Relaxed surfaces of BNi2 (I4/mcm)

Miller indices refer to the conventional cell with roughly a = 5.0 Å, c = 4.2 Å. A slab's termination, or an adsorbate's site, needn't be the most stable one. Unless it was free, the lattice is the bulk crystal's, which may come from another functional.

A (211) slab (10 B and 20 Ni atoms), relaxed in RPBE:
30
Lattice="4.144 0 0 -0.7965 6.5543 0 0 0 22.9213" pbc="T T F"
B 1.711 4.215 7.221
Ni 0.448 0.877 7.305
Ni -0.358 4.575 7.386
Ni 2.625 2.391 7.472
B 0.614 2.842 7.721
Ni 1.72 6.174 7.8
B 3.548 1.086 9.001
Ni 1.604 4.203 9.242
Ni 1.535 1.439 9.451
Ni -0.398 5.819 9.473
Ni 3.67 3.085 9.759
B 1.693 6.185 9.942
B 0.518 4.569 11.021
Ni 3.522 1.089 11.139
Ni 1.515 2.74 11.463
Ni 2.629 4.918 11.458
Ni 1.419 0.015 11.782
B 3.626 3.09 11.901
B 2.451 1.473 12.979
Ni 0.474 4.573 13.163
Ni 0.398 1.84 13.449
Ni 2.609 6.219 13.471
Ni 2.539 3.456 13.679
B 1.393 0.018 13.92
Ni 2.424 1.484 15.121
B 3.53 4.816 15.2
Ni 1.519 5.267 15.45
Ni 0.358 3.084 15.535
Ni 0.349 0.227 15.616
B 2.433 3.443 15.7

A (211) slab with CO2H added as an adsorbate (20 B, 1 C, 1 H, 40 Ni and 2 O atoms), relaxed in RPBE with the first 32 atoms held:
64
Lattice="3.3475 6.5543 0 -4.9404 6.5543 0 0 0 22.9213" pbc="T T F"
B -2.433 4.215 5.971
B 1.711 4.215 5.971
Ni 0.448 0.877 6.055
Ni -0.358 4.575 6.136
Ni -0.349 7.431 6.055
Ni -1.154 11.129 6.136
Ni -1.519 2.391 6.222
Ni -2.315 8.946 6.222
B 0.614 2.842 6.471
B -0.182 9.397 6.471
Ni -2.424 6.174 6.55
Ni 1.72 6.174 6.55
B -0.596 1.086 7.751
B -1.393 7.641 7.751
Ni -2.539 4.203 7.992
Ni 1.604 4.203 7.992
Ni -0.398 5.819 8.223
Ni -3.405 7.993 8.201
Ni 0.739 7.993 8.201
Ni -1.195 12.373 8.223
Ni -0.474 3.085 8.509
Ni -1.271 9.639 8.509
B -2.451 6.185 8.692
B 1.693 6.185 8.692
B 0.518 4.569 9.771
B -0.278 11.123 9.771
Ni -0.622 1.089 9.889
Ni -1.419 7.643 9.889
Ni -1.515 4.918 10.208
Ni -3.425 9.294 10.213
Ni 0.719 9.294 10.213
Ni -2.312 11.473 10.208
Ni -3.513 6.572 10.541
Ni 0.625 6.562 10.529
B -0.509 3.093 10.642
B -1.318 9.636 10.646
B -2.485 8.026 11.723
B 1.648 8.005 11.726
Ni 0.484 4.589 11.95
Ni -0.324 11.119 11.891
Ni 0.392 1.811 12.188
Ni -0.406 8.388 12.193
Ni -1.5 6.209 12.265
Ni 2.589 6.177 12.252
Ni -1.608 3.448 12.396
Ni -2.41 10.021 12.436
B -3.551 6.559 12.671
B 0.58 6.583 12.683
B -0.665 4.813 13.795
Ni 1.634 8.051 13.834
Ni -2.516 8.033 13.857
B -1.396 11.382 13.894
Ni 0.346 3.108 14.237
Ni -2.655 5.256 14.189
Ni -0.455 9.647 14.271
B -1.722 3.451 14.423
Ni 1.551 5.295 14.353
Ni -4.588 6.794 14.372
B -2.504 9.983 14.439
Ni -0.47 6.758 14.457
C 1.194 5.837 16.148
O 0.17 6.525 16.368
H -2.255 11.515 16.897
O 1.952 5.522 17.216

A (211) slab with CO2H added as an adsorbate (20 B, 1 C, 1 H, 40 Ni and 2 O atoms), relaxed in RPBE with the first 32 atoms held:
64
Lattice="3.3475 6.5543 0 -4.9404 6.5543 0 0 0 22.9213" pbc="T T F"
B -2.433 4.215 5.971
B 1.711 4.215 5.971
Ni 0.448 0.877 6.055
Ni -0.358 4.575 6.136
Ni -0.349 7.431 6.055
Ni -1.154 11.129 6.136
Ni -1.519 2.391 6.222
Ni -2.315 8.946 6.222
B 0.614 2.842 6.471
B -0.182 9.397 6.471
Ni -2.424 6.174 6.55
Ni 1.72 6.174 6.55
B -0.596 1.086 7.751
B -1.393 7.641 7.751
Ni -2.539 4.203 7.992
Ni 1.604 4.203 7.992
Ni -0.398 5.819 8.223
Ni -3.405 7.993 8.201
Ni 0.739 7.993 8.201
Ni -1.195 12.373 8.223
Ni -0.474 3.085 8.509
Ni -1.271 9.639 8.509
B -2.451 6.185 8.692
B 1.693 6.185 8.692
B 0.518 4.569 9.771
B -0.278 11.123 9.771
Ni -0.622 1.089 9.889
Ni -1.419 7.643 9.889
Ni -1.515 4.918 10.208
Ni -3.425 9.294 10.213
Ni 0.719 9.294 10.213
Ni -2.312 11.473 10.208
Ni -3.518 6.57 10.532
Ni 0.626 6.566 10.531
B -0.51 3.093 10.643
B -1.35 9.634 10.686
B 1.658 8.017 11.722
B -2.471 8.062 11.709
Ni 0.498 4.584 11.942
Ni -0.322 11.112 11.89
Ni 0.402 1.808 12.177
Ni -1.529 6.223 12.202
Ni 2.603 6.175 12.247
Ni -0.4 8.392 12.183
Ni -1.6 3.463 12.394
Ni -2.397 10.032 12.552
B -3.557 6.538 12.669
B 0.607 6.571 12.675
Ni -2.509 8.023 13.842
Ni 1.641 8.062 13.843
B -1.367 11.425 13.825
B -0.612 4.86 13.852
Ni 0.34 3.108 14.175
Ni -2.603 5.303 14.188
Ni -0.387 9.679 14.2
Ni 1.546 5.325 14.32
Ni -0.457 6.823 14.344
B -1.687 3.481 14.42
Ni -4.571 6.825 14.364
B -2.478 9.957 14.73
O -2.409 9.923 16.235
O 1.605 5.433 16.396
C 2.095 4.408 16.906
H 2.196 4.308 17.998

A (211) slab with CO2H added as an adsorbate (20 B, 1 C, 1 H, 40 Ni and 2 O atoms), relaxed in RPBE with the first 32 atoms held:
64
Lattice="3.3475 6.5543 0 -4.9404 6.5543 0 0 0 22.9213" pbc="T T F"
B -2.433 4.215 5.971
B 1.711 4.215 5.971
Ni 0.448 0.877 6.055
Ni -0.358 4.575 6.136
Ni -0.349 7.431 6.055
Ni -1.154 11.129 6.136
Ni -1.519 2.391 6.222
Ni -2.315 8.946 6.222
B 0.614 2.842 6.471
B -0.182 9.397 6.471
Ni -2.424 6.174 6.55
Ni 1.72 6.174 6.55
B -0.596 1.086 7.751
B -1.393 7.641 7.751
Ni -2.539 4.203 7.992
Ni 1.604 4.203 7.992
Ni -0.398 5.819 8.223
Ni -3.405 7.993 8.201
Ni 0.739 7.993 8.201
Ni -1.195 12.373 8.223
Ni -0.474 3.085 8.509
Ni -1.271 9.639 8.509
B -2.451 6.185 8.692
B 1.693 6.185 8.692
B 0.518 4.569 9.771
B -0.278 11.123 9.771
Ni -0.622 1.089 9.889
Ni -1.419 7.643 9.889
Ni -1.515 4.918 10.208
Ni -3.425 9.294 10.213
Ni 0.719 9.294 10.213
Ni -2.312 11.473 10.208
Ni -3.512 6.57 10.539
Ni 0.625 6.559 10.538
B -0.508 3.095 10.644
B -1.312 9.638 10.641
B -2.487 8.023 11.718
B 1.646 8.003 11.731
Ni -0.318 11.119 11.893
Ni 0.486 4.585 11.957
Ni 0.382 1.807 12.178
Ni -0.4 8.38 12.187
Ni -1.5 6.208 12.267
Ni 2.58 6.168 12.266
Ni -1.604 3.451 12.4
Ni -2.406 10.018 12.412
B -3.555 6.552 12.67
B 0.579 6.561 12.729
B -0.638 4.843 13.826
Ni -2.529 8.052 13.836
Ni 1.628 8.056 13.838
B -1.399 11.394 13.855
Ni 0.343 3.11 14.218
Ni -2.648 5.258 14.189
Ni -0.458 9.659 14.25
B -1.712 3.464 14.421
Ni 1.559 5.301 14.383
Ni -4.576 6.806 14.368
B -2.502 9.994 14.408
Ni -0.499 6.788 14.465
O 1.62 5.641 16.38
O -0.27 6.916 16.391
C 0.705 6.316 16.943
H 0.764 6.399 18.045

A (211) slab with CO2H added as an adsorbate (20 B, 1 C, 1 H, 40 Ni and 2 O atoms), relaxed in RPBE with the first 32 atoms held:
64
Lattice="3.3475 6.5543 0 -4.9404 6.5543 0 0 0 22.9213" pbc="T T F"
B -2.433 4.215 5.971
B 1.711 4.215 5.971
Ni 0.448 0.877 6.055
Ni -0.358 4.575 6.136
Ni -0.349 7.431 6.055
Ni -1.154 11.129 6.136
Ni -1.519 2.391 6.222
Ni -2.315 8.946 6.222
B 0.614 2.842 6.471
B -0.182 9.397 6.471
Ni -2.424 6.174 6.55
Ni 1.72 6.174 6.55
B -0.596 1.086 7.751
B -1.393 7.641 7.751
Ni -2.539 4.203 7.992
Ni 1.604 4.203 7.992
Ni -0.398 5.819 8.223
Ni -3.405 7.993 8.201
Ni 0.739 7.993 8.201
Ni -1.195 12.373 8.223
Ni -0.474 3.085 8.509
Ni -1.271 9.639 8.509
B -2.451 6.185 8.692
B 1.693 6.185 8.692
B 0.518 4.569 9.771
B -0.278 11.123 9.771
Ni -0.622 1.089 9.889
Ni -1.419 7.643 9.889
Ni -1.515 4.918 10.208
Ni -3.425 9.294 10.213
Ni 0.719 9.294 10.213
Ni -2.312 11.473 10.208
Ni -3.52 6.568 10.537
Ni 0.63 6.563 10.538
B -0.508 3.093 10.648
B -1.313 9.64 10.643
B -2.488 8.026 11.718
B 1.657 8.01 11.725
Ni -0.318 11.118 11.896
Ni 0.487 4.596 11.963
Ni 0.393 1.802 12.187
Ni -1.538 6.214 12.224
Ni -0.4 8.382 12.183
Ni 2.615 6.171 12.289
Ni -1.602 3.458 12.402
Ni -2.409 10.019 12.416
B -3.579 6.543 12.713
B 0.595 6.568 12.687
Ni -2.512 8.046 13.837
Ni 1.625 8.056 13.831
B -1.398 11.412 13.826
B -0.632 4.831 13.854
Ni 0.34 3.102 14.219
Ni -2.616 5.271 14.192
Ni -0.451 9.666 14.237
B -1.717 3.46 14.423
Ni 1.534 5.28 14.372
Ni -0.465 6.793 14.368
B -2.494 9.992 14.413
Ni -4.596 6.802 14.489
O 1.392 5.738 16.329
O 0.014 0.343 16.425
C 2.327 6.365 16.928
H 2.214 6.454 18.026
